Relaxed structures from a DFT study of the coincidence interface of B20 CoSi(001) with O-terminated α-quartz SiO2(0001)

They can include metastable forms and reference structures, such as a clean host or a free molecule. Learned potentials proposed many of the starting structures, and made any amorphous part.

A slab (Co64O84Si99), relaxed in r2SCAN with the first 21 atoms held:
247
Lattice="8.7644 0 0 -4.3822 17.5288 0 0 0 31.2705" pbc="T T F"
Si 2.687 0.534 24.104
Si 7.07 3.038 24.104
Si 2.687 5.542 24.104
Si -1.695 8.046 24.104
Si 2.687 10.55 24.104
Si -1.695 13.054 24.104
Si 2.687 15.558 24.104
O 2.443 2.021 24.743
O 6.825 4.525 24.743
O 2.443 7.029 24.743
O -1.939 9.533 24.743
O 2.443 12.037 24.743
O -1.939 14.541 24.743
O 2.443 17.045 24.743
O 7.586 2.021 25.271
O 3.204 4.525 25.271
O -1.179 7.029 25.271
O 3.204 9.533 25.271
O -1.179 12.037 25.271
O 3.204 14.541 25.271
O -1.179 17.045 25.271
Si 7.313 2.857 6.748
Co 2.126 0.654 6.824
Co 6.503 0.658 6.801
Si 2.93 2.846 6.769
Co 2.127 5.067 6.83
Co 6.505 5.07 6.819
Si -1.446 7.251 6.792
Si 2.939 7.252 6.805
Si -1.429 11.621 6.836
Si 2.955 11.613 6.835
Si -1.438 15.979 6.805
Si 2.943 15.976 6.781
Co -2.246 9.446 6.866
Co 2.14 9.448 6.877
Co -2.244 13.799 6.874
Co 2.139 13.794 6.871
Si -0.062 0.722 7.366
Si 4.318 0.715 7.386
Si -0.06 5.131 7.381
Si 4.321 5.132 7.393
Si -0.049 9.508 7.428
Si 4.334 9.504 7.443
Si -0.051 13.862 7.437
Si 4.336 13.863 7.441
Co 0.78 2.887 7.592
Co 5.157 2.891 7.587
Co 0.786 7.279 7.639
Co 5.166 7.28 7.645
Co -3.589 16.011 7.634
Co 0.791 16.011 7.633
Co 0.801 11.644 7.687
Co 5.18 11.642 7.685
Si 2.132 1.558 8.903
Si 6.525 1.578 8.867
Co 3.029 3.8 8.881
Co 7.413 3.811 8.868
Si 2.153 5.96 8.925
Si 6.533 5.962 8.917
Co -1.333 8.181 8.919
Co 3.042 8.179 8.94
Si 2.168 14.707 8.941
Co -1.354 16.93 8.919
Co 3.043 16.945 8.878
Si -2.209 10.338 8.962
Si 2.181 10.333 8.98
Co 3.069 12.548 8.962
Co -1.32 12.552 8.97
Si -2.216 14.707 8.961
Co -0.114 1.64 9.742
Si 0.773 3.779 9.694
Si 5.164 3.78 9.686
Si -3.6 16.917 9.727
Si 0.769 16.91 9.711
Co 4.26 1.625 9.752
Co -0.107 6.022 9.799
Co 4.279 6.002 9.814
Si 0.79 8.154 9.757
Si 5.165 8.151 9.762
Co -0.076 10.39 9.834
Si 0.802 12.531 9.793
Si 5.189 12.507 9.819
Co 4.309 14.743 9.81
Co -0.103 14.778 9.837
Co 4.312 10.387 9.885
Co 6.449 0.723 10.979
Co 2.043 5.08 11.04
Co 2.108 0.695 11.054
Si 2.977 2.952 11.107
Si 7.363 2.973 11.099
Co 6.48 5.096 11.055
Co 2.095 9.448 11.113
Co -2.288 9.471 11.057
Co -2.237 13.798 11.089
Co 2.133 13.847 11.064
Si 2.987 16.097 11.086
Si -1.414 7.35 11.151
Si 2.974 7.305 11.176
Si -1.381 11.665 11.243
Si 3.037 11.686 11.196
Si -1.41 16.06 11.298
Co 5.22 2.926 11.841
Si -0.067 0.76 11.856
Si 4.333 0.766 11.92
Co 0.844 2.937 11.937
Co 5.206 7.29 11.948
Co -3.602 16.124 11.941
Co 0.867 16.093 11.919
Si 4.391 5.111 11.986
Si -0.074 5.154 11.979
Co 0.817 7.252 11.976
Si -0.014 9.552 12.012
Co 0.902 11.699 12.006
Si -0.014 13.953 12.025
Si 4.431 9.439 12.113
Si 4.505 13.987 12.074
Co 5.306 11.588 12.221
Co 2.954 3.856 13.148
Co 2.914 17.003 13.126
Co -1.41 8.315 13.207
Co 3.135 12.633 13.188
Si 6.486 1.638 13.267
Co 7.323 3.839 13.25
Co 2.807 8.157 13.303
Co -1.233 12.556 13.326
Si 2.356 14.76 13.322
Si 2.108 1.574 13.38
Si 2.077 5.914 13.434
Si 6.535 6.036 13.352
Si 2.234 10.402 13.401
Co -2.262 14.775 13.434
Co -1.294 17.037 13.421
Co -0.126 1.667 13.864
Co 4.255 1.82 13.923
Si -2.202 10.497 14.046
Co 0.28 15.044 14.013
Co 4.286 5.96 14.066
Co 0.05 10.534 14.092
Si 5.366 13.029 14.139
Si -3.679 17.033 14.084
Si 0.738 3.808 14.161
Co -0.085 6.069 14.22
Si 0.636 8.235 14.2
Co 4.251 9.985 14.264
Si 1.005 12.683 14.301
Si 0.888 17.336 14.406
Si 5.518 4.167 14.929
Si -1.529 15.378 15.345
Si 3.513 8.163 15.389
O 4.867 2.711 15.594
O 0.453 9.201 15.607
O 5.766 10.471 15.6
O 4.73 12.795 15.641
O 1.199 3.497 15.707
O -4.142 16.958 15.66
O 4.62 6.992 15.756
O 1.479 12.863 15.895
O -0.054 14.883 15.944
O 5.657 0.214 15.981
O -0.047 5.747 16.036
O 6.002 4.92 16.326
O 2.519 8.121 16.681
Si 5.219 11.626 16.691
O -2.229 15.658 16.749
Si 5.195 1.561 16.803
Si 0.671 4.554 16.868
Si 5.421 6.263 17.033
Si 0.864 13.937 16.959
Si 1.151 8.93 17.083
Si -3.508 16.593 17.111
O 6.45 7.384 17.517
O 3.905 1.119 17.63
O 1.946 5.134 17.648
O 4.096 10.902 17.562
O -2.441 12.334 17.59
O 6.305 2.281 17.681
O 1.879 14.927 17.674
O 1.407 0.383 17.834
O 1.573 10.31 17.771
O -0.219 3.649 17.854
O 0.131 8.124 17.988
O -0.053 13.187 18.004
O 4.277 15.721 17.984
O 4.395 5.867 18.169
Si 2.758 0.667 18.705
Si 7.321 3.036 18.711
Si -1.315 7.908 18.694
Si 2.89 10.681 18.657
Si -1.464 12.941 18.749
Si 2.937 5.604 18.828
Si 2.887 15.556 18.785
O -1.843 9.301 19.317
O 2.413 17.001 19.311
O 2.433 6.992 19.449
O 2.577 12.078 19.356
O -1.971 14.332 19.369
O 6.669 4.296 19.478
O -1.22 16.861 19.523
O 2.428 1.935 19.595
O 3.239 9.481 19.668
O 7.754 1.903 19.757
O -1.183 6.766 19.788
O 3.099 4.461 19.923
O -1.262 11.825 19.852
O 3.142 14.539 19.984
Si -1.478 15.502 20.415
Si 7.315 0.515 20.481
Si 2.955 8.102 20.52
Si -1.515 10.379 20.519
Si 7.236 5.387 20.564
Si 2.93 13.063 20.61
Si 2.916 3.042 20.668
O -0.081 15.041 21.086
O 4.341 2.595 21.243
O -0.12 4.907 21.174
O 4.338 7.592 21.163
O -0.13 9.981 21.212
O 4.313 12.548 21.233
O 4.27 17.478 21.154
O 6.097 0.695 21.507
O 5.992 10.51 21.508
O -2.647 15.7 21.491
O 6.064 5.632 21.618
O 1.781 8.267 21.59
O 1.67 13.107 21.596
O 1.756 3.124 21.757
Si 4.994 1.568 22.327
Si 4.964 6.604 22.315
Si 4.984 11.514 22.31
Si 0.58 14.113 22.279
Si -3.77 16.566 22.297
Si 0.591 4.056 22.376
Si 0.602 9.081 22.356
O 3.828 0.621 22.901
O -0.564 3.092 22.931
O 3.782 5.673 22.883
O -0.533 8.098 22.931
O 3.791 10.607 22.889
O -0.588 13.204 22.894
O 3.863 15.62 22.937
O 1.341 15.048 23.335
O 5.713 2.454 23.445
O 1.286 5.04 23.433
O 5.704 7.513 23.404
O 1.292 10.025 23.446
O -3.005 12.402 23.389
O -3.037 17.504 23.37

A slab (Co65O84Si100), relaxed in r2SCAN with the first 21 atoms held:
249
Lattice="8.7644 0 0 -4.3822 17.5288 0 0 0 31.2705" pbc="T T F"
Si 2.687 0.534 24.104
Si 7.07 3.038 24.104
Si 2.687 5.542 24.104
Si -1.695 8.046 24.104
Si 2.687 10.55 24.104
Si -1.695 13.054 24.104
Si 2.687 15.558 24.104
O 2.443 2.021 24.743
O 6.825 4.525 24.743
O 2.443 7.029 24.743
O -1.939 9.533 24.743
O 2.443 12.037 24.743
O -1.939 14.541 24.743
O 2.443 17.045 24.743
O 7.586 2.021 25.271
O 3.204 4.525 25.271
O -1.179 7.029 25.271
O 3.204 9.533 25.271
O -1.179 12.037 25.271
O 3.204 14.541 25.271
O -1.179 17.045 25.271
Co 6.439 0.679 6.737
Si 2.868 2.868 6.715
Si 7.249 2.87 6.705
Si -1.514 7.243 6.729
Si 2.873 7.247 6.743
Si -1.509 11.61 6.73
Si 2.876 11.606 6.73
Si -1.51 15.995 6.704
Si 2.867 15.991 6.691
Co 2.061 0.677 6.75
Co 2.059 5.071 6.778
Co 6.438 5.069 6.771
Co -2.323 9.432 6.779
Co 2.065 9.437 6.79
Co -2.319 13.804 6.759
Co 2.063 13.8 6.758
Si -0.127 0.742 7.3
Si 4.254 0.738 7.316
Si -0.128 5.131 7.333
Si 4.253 5.13 7.343
Si -0.125 9.498 7.338
Si -0.125 13.869 7.326
Si 4.259 13.869 7.326
Si 4.259 9.495 7.361
Co 0.715 2.9 7.545
Co 5.095 2.901 7.544
Co -3.664 16.028 7.524
Co 0.717 16.027 7.534
Co 0.718 7.275 7.576
Co 5.098 7.274 7.585
Co 0.722 11.64 7.571
Co 5.102 11.639 7.574
Si 2.075 1.572 8.837
Si 6.459 1.581 8.824
Co 2.96 3.81 8.841
Co 7.346 3.813 8.832
Co -1.402 8.184 8.849
Co 2.984 12.549 8.846
Co -1.403 12.554 8.849
Si -2.299 14.71 8.837
Si 2.081 14.708 8.832
Co -1.421 16.939 8.823
Co 2.958 16.949 8.797
Si 2.09 5.968 8.877
Si 6.466 5.964 8.869
Co 2.972 8.187 8.873
Si -2.293 10.335 8.868
Si 2.098 10.332 8.885
Si -3.672 16.929 9.616
Si 0.709 16.923 9.631
Co -0.175 1.645 9.685
Co 4.204 1.624 9.686
Si 0.711 3.786 9.657
Si 5.097 3.787 9.651
Co -0.165 6.021 9.739
Si 0.717 8.155 9.689
Si 5.092 8.155 9.697
Co -0.165 10.395 9.735
Si 0.717 12.535 9.667
Si 5.107 12.505 9.698
Co -0.172 14.777 9.715
Co 4.215 14.752 9.686
Co 4.214 6.009 9.762
Co 4.235 10.378 9.788
Co 2.04 0.704 10.981
Co 6.41 0.722 10.964
Co 1.994 5.096 11.004
Co 6.425 5.101 11.011
Co -2.35 9.466 10.977
Co 1.99 9.459 11.023
Co -2.332 13.836 10.958
Co 2.034 13.849 10.97
Si 2.908 16.093 11
Si 2.914 2.963 11.055
Si 7.303 2.981 11.065
Si 2.932 7.346 11.127
Si -1.467 7.351 11.083
Si -1.481 11.671 11.141
Si 2.926 11.674 11.072
Si -1.485 16.05 11.109
Si -0.127 0.769 11.785
Si 4.255 0.793 11.834
Co 5.143 2.941 11.817
Co -3.652 16.091 11.791
Co 0.791 16.075 11.848
Co 0.778 2.93 11.918
Si -0.119 5.173 11.923
Co 0.778 7.271 11.933
Co 5.166 7.312 11.886
Si -0.129 9.568 11.931
Co 0.774 11.708 11.87
Si -0.13 13.919 11.899
Si 4.352 13.918 11.864
Si 4.33 5.146 11.954
Co 5.189 11.656 11.991
Si 4.455 9.492 12.133
Co 2.924 3.844 13.113
Co 2.976 12.572 13.084
Si 6.43 1.711 13.208
Co 7.316 3.852 13.222
Co -1.417 8.253 13.178
Co 2.803 8.278 13.226
Co -1.363 12.57 13.212
Si 2.132 14.686 13.249
Co -1.414 16.962 13.221
Co 2.902 17.024 13.175
Si 2.11 1.604 13.298
Si 6.499 6.044 13.298
Si 2.036 10.434 13.306
Si 2.079 5.961 13.382
Co -2.328 14.649 13.412
Si -3.594 17.003 13.817
Co -0.189 1.604 13.909
Co 0.069 14.908 13.927
Co 4.2 14.883 13.879
Si 0.756 17.105 13.912
Co 4.257 1.651 13.965
Co 4.245 6.082 14.015
Co -0.167 10.583 13.994
Si 0.739 3.881 14.096
Si 0.612 8.291 14.136
Si 5.113 12.731 14.079
Co -0.09 6.094 14.159
Co 4.133 10.378 14.197
Si 0.907 12.656 14.275
Si 6.322 9.737 14.555
Si 5.439 4.245 14.848
Si 7.488 0.313 15.332
Si 3.601 8.392 15.3
Si -1.667 15.341 15.319
O 4.833 2.755 15.538
O 0.47 9.273 15.527
O 4.738 11.938 15.53
O 1.121 3.488 15.65
O 4.709 7.192 15.663
O 1.371 12.91 15.864
O -0.099 5.754 15.973
O -0.169 14.956 15.955
O 5.943 5.006 16.233
O -2.311 10.154 16.179
O 4.07 16.897 16.217
O 6.336 0.765 16.373
O 2.547 8.196 16.553
O -2.47 15.65 16.652
Si 0.508 4.51 16.816
Si 5.176 1.791 16.88
Si 5.473 11.286 16.872
Si 0.822 14.016 16.926
Si 5.349 6.333 16.96
Si 1.179 8.99 16.997
O 3.917 0.92 17.381
Si -3.629 16.515 17.374
O -0.516 3.555 17.623
O 6.399 7.328 17.634
O -2.497 12.474 17.597
O 1.925 14.981 17.59
O 1.677 10.335 17.71
O 1.681 5.028 17.781
O 4.311 10.652 17.768
O 1.423 0.314 17.943
O 4.17 5.877 17.913
O 0.111 8.204 17.88
O 5.745 2.73 18.022
O -0.05 13.29 18.028
O 4.372 15.561 18.376
Si 2.87 0.631 18.633
Si 7.133 3.193 18.745
Si -1.295 7.985 18.676
Si 2.953 10.628 18.688
Si 2.824 5.599 18.77
Si -1.468 13.014 18.755
Si 2.821 15.53 18.859
O -1.836 9.397 19.254
O 2.657 12.066 19.319
O 2.399 17.027 19.278
O 2.684 1.984 19.435
O 2.379 6.997 19.416
O -1.968 14.397 19.387
O 6.777 4.542 19.516
O -1.086 16.873 19.509
O 7.613 1.969 19.67
O 3.132 9.47 19.772
O -1.24 11.877 19.833
O 3.16 4.515 19.891
O -1.058 6.965 19.877
O 2.831 14.534 20.089
Si 7.257 0.574 20.443
Si -1.447 15.55 20.433
Si 2.89 8.055 20.544
Si -1.515 10.43 20.498
Si 2.953 3.082 20.603
Si 7.333 5.583 20.634
Si 2.851 13.013 20.634
O -0.084 15.031 21.121
O 8.599 0.053 21.151
O -0.054 5.033 21.231
O 4.289 7.569 21.168
O -0.15 9.988 21.209
O 4.319 2.692 21.329
O 4.264 12.608 21.274
O -2.656 15.828 21.442
O 6.027 0.733 21.453
O 5.972 10.573 21.461
O 1.677 3.096 21.57
O 1.718 8.186 21.619
O 1.585 12.956 21.614
O 6.137 5.755 21.671
Si 4.967 1.595 22.337
Si 0.6 4.036 22.341
Si 4.958 6.642 22.344
Si 4.965 11.546 22.309
Si 0.577 14.062 22.281
Si -3.801 16.649 22.276
Si 0.579 9.077 22.352
O 3.813 0.622 22.889
O -0.585 3.106 22.895
O 3.806 5.67 22.901
O -0.562 8.097 22.919
O 3.792 10.613 22.887
O -0.614 13.187 22.889
O 3.856 15.677 22.921
O 1.375 14.988 23.318
O 1.325 0.025 23.368
O 1.338 4.943 23.431
O 5.661 7.574 23.439
O 1.298 10.016 23.431
O -3.016 12.409 23.4
O 5.716 2.426 23.473

A slab (Co65O84Si100), relaxed in r2SCAN with the first 21 atoms held:
249
Lattice="8.7644 0 0 -4.3822 17.5288 0 0 0 31.2705" pbc="T T F"
Si 2.687 0.534 24.104
Si 7.07 3.038 24.104
Si 2.687 5.542 24.104
Si -1.695 8.046 24.104
Si 2.687 10.55 24.104
Si -1.695 13.054 24.104
Si 2.687 15.558 24.104
O 2.443 2.021 24.743
O 6.825 4.525 24.743
O 2.443 7.029 24.743
O -1.939 9.533 24.743
O 2.443 12.037 24.743
O -1.939 14.541 24.743
O 2.443 17.045 24.743
O 7.586 2.021 25.271
O 3.204 4.525 25.271
O -1.179 7.029 25.271
O 3.204 9.533 25.271
O -1.179 12.037 25.271
O 3.204 14.541 25.271
O -1.179 17.045 25.271
Si 2.874 3.039 6.732
Si 7.256 3.044 6.712
Si -1.512 7.438 6.736
Si 2.871 7.434 6.742
Si 2.871 11.808 6.749
Si 2.872 16.18 6.731
Co 2.064 0.855 6.787
Co 6.443 0.854 6.765
Co 2.065 5.248 6.779
Co 6.444 5.252 6.77
Co -2.322 9.632 6.8
Co 2.061 9.633 6.797
Si -1.511 11.808 6.757
Co -2.319 14.003 6.801
Co 2.06 14.002 6.791
Si -1.509 16.186 6.751
Si -0.123 0.92 7.331
Si 4.257 0.914 7.346
Si -0.122 5.314 7.33
Si 4.258 5.313 7.343
Si -0.126 9.692 7.363
Si 4.255 9.691 7.367
Si -0.126 14.066 7.363
Si 4.257 14.063 7.359
Co 0.724 3.073 7.56
Co 5.103 3.076 7.553
Co 0.717 7.464 7.576
Co 5.098 7.466 7.581
Co 0.718 11.839 7.595
Co 5.101 11.834 7.596
Co -3.661 16.216 7.578
Co 0.716 16.216 7.579
Si 6.469 1.763 8.841
Co 2.967 3.99 8.846
Co 7.363 3.997 8.826
Co 2.979 17.136 8.839
Si 2.083 1.751 8.876
Si 2.083 6.147 8.869
Si 6.468 6.15 8.859
Co -1.422 8.375 8.866
Co 2.962 8.371 8.869
Si -2.299 10.524 8.898
Si 2.088 10.523 8.891
Co 2.968 12.746 8.871
Co -1.411 12.753 8.879
Si -2.29 14.913 8.889
Si 2.082 14.906 8.872
Co -1.412 17.128 8.874
Si 5.103 3.97 9.643
Co -0.161 1.819 9.714
Co 4.21 1.812 9.728
Si 0.724 3.968 9.663
Co -0.169 6.21 9.74
Co 4.21 6.197 9.74
Si 0.709 8.345 9.684
Si 5.092 8.347 9.693
Si 0.715 12.727 9.695
Si 5.098 12.713 9.703
Co 4.218 14.951 9.729
Si -3.656 17.106 9.693
Si 0.709 17.103 9.679
Co -0.17 10.574 9.763
Co 4.223 10.567 9.784
Co -0.175 14.982 9.778
Co 2.081 0.875 11.033
Co 6.398 0.9 10.969
Si 7.31 3.145 11.037
Co 2.004 5.288 11.011
Co 6.418 5.277 10.989
Co 2.002 9.645 11.032
Co -2.344 14.03 11.007
Co 2.033 14.047 11.004
Si 2.948 3.151 11.093
Si -1.484 7.52 11.1
Si 2.904 7.506 11.108
Co -2.341 9.657 11.055
Si -1.456 11.915 11.108
Si 2.909 11.879 11.083
Si 2.919 16.289 11.051
Si -1.468 16.244 11.27
Si -0.089 0.956 11.842
Co 5.172 3.139 11.818
Si 4.287 0.955 11.911
Co 0.834 3.125 11.902
Si 4.312 5.349 11.904
Si -0.105 5.359 11.905
Co 0.734 7.465 11.945
Co 5.146 7.508 11.882
Si -0.097 9.718 11.949
Co 0.77 11.889 11.907
Si -0.111 14.122 11.94
Si 4.342 14.116 11.892
Co -3.641 16.301 11.917
Co 0.799 16.272 11.911
Si 4.298 9.658 11.981
Co 5.162 11.849 11.993
Co 7.378 4.03 13.095
Co 2.996 12.738 13.128
Co 2.9 17.198 13.109
Co 2.939 4.102 13.16
Co 2.768 8.433 13.221
Co -1.373 12.767 13.245
Si 2.118 1.762 13.341
Si 6.484 1.843 13.261
Si 6.417 6.124 13.284
Co -1.496 8.404 13.272
Si -2.261 10.588 13.258
Si 2.061 10.611 13.331
Si 2.184 14.893 13.296
Si 1.991 6.154 13.414
Co -2.287 14.903 13.441
Co -1.337 17.181 13.444
Co -0.128 1.891 13.843
Co 4.291 2.105 13.873
Co 4.254 15.004 13.915
Co 4.158 6.268 13.952
Co -0.108 10.702 14.037
Co 0.137 15.124 13.957
Si 0.751 4.017 14.121
Si -3.737 17.255 14.13
Co -0.155 6.225 14.197
Si 0.579 8.415 14.152
Co 4.212 10.395 14.175
Si 5.143 12.894 14.151
Si 0.891 12.821 14.259
Si 0.859 17.523 14.342
Si 4.669 4.215 14.941
Si 5.924 9.016 15.019
Si 3.399 8.508 15.275
Si -1.592 15.666 15.34
O 4.852 11.875 15.488
O 0.405 9.403 15.559
O 1.159 3.669 15.684
O 4.807 7.542 15.704
O -4.059 17.475 15.744
O 4.374 2.747 15.777
O 5.553 0.368 15.943
O 1.362 13.016 15.854
O -0.136 15.095 15.929
O -0.299 5.773 15.981
O 5.573 4.999 16.126
O 6.234 9.869 16.412
O 2.435 8.256 16.568
O -2.399 15.778 16.72
Si 0.371 4.561 16.83
Si 4.873 1.557 16.853
Si 5.192 6.351 16.947
Si 5.303 11.149 16.915
Si 0.641 14.007 16.925
Si 1.036 9.001 17.035
Si -3.685 16.699 17.122
O 3.6 0.859 17.527
O -0.627 3.502 17.531
O 4.001 10.558 17.625
O 3.927 15.71 17.592
O 6.307 7.183 17.698
O -0.405 13.131 17.724
O 3.888 6.004 17.761
O -0.017 8.093 17.806
O -2.799 12.282 17.812
O 5.831 2.31 17.881
O 1.422 5.12 17.906
O 1.436 10.282 17.896
O 1.547 14.873 17.896
O 1.141 0.226 18.227
Si 7.079 3.021 18.664
Si -1.358 7.869 18.702
Si 2.799 10.6 18.737
Si 2.776 15.527 18.728
Si 2.622 0.577 18.806
Si 2.67 5.624 18.788
Si -1.621 12.906 18.759
O -1.861 9.274 19.321
O 2.607 12.067 19.326
O 2.418 16.97 19.329
O 6.653 4.367 19.445
O -2.018 14.31 19.421
O 2.301 6.997 19.515
O 2.479 1.95 19.578
O -1.22 16.839 19.634
O 7.647 1.912 19.675
O 3.158 4.473 19.786
O -1.088 6.792 19.835
O 3.105 9.468 19.824
O -1.203 11.794 19.815
O 3.269 14.518 19.867
Si 7.295 0.525 20.464
Si -1.484 10.359 20.512
Si -1.507 15.466 20.477
Si 2.955 3.089 20.622
Si 7.261 5.402 20.565
Si 2.899 8.05 20.605
Si 2.982 13.075 20.559
O 4.323 7.532 21.141
O -0.108 15.008 21.125
O 8.647 0.018 21.163
O 4.369 2.652 21.23
O -0.114 4.878 21.163
O -0.091 9.926 21.176
O 4.344 12.533 21.205
O 6.075 0.704 21.489
O 6.032 10.516 21.51
O 1.72 13.161 21.543
O -2.692 15.685 21.527
O 6.092 5.639 21.624
O 1.794 3.184 21.708
O 1.789 8.171 21.74
Si 4.985 1.592 22.311
Si 4.972 6.586 22.321
Si 4.997 11.509 22.304
Si 0.598 14.087 22.291
Si -3.797 16.6 22.299
Si 0.604 4.051 22.374
Si 0.603 9.067 22.384
O 3.81 0.654 22.882
O -0.54 3.081 22.941
O 3.793 5.651 22.887
O -0.551 8.1 22.931
O 3.799 10.61 22.888
O -0.555 13.157 22.91
O 3.829 15.648 22.913
O 5.718 2.46 23.433
O 1.286 5.041 23.432
O 5.698 7.518 23.399
O 1.281 10.054 23.442
O -3.002 12.412 23.378
O 1.338 15.027 23.356
O -3.047 17.516 23.377
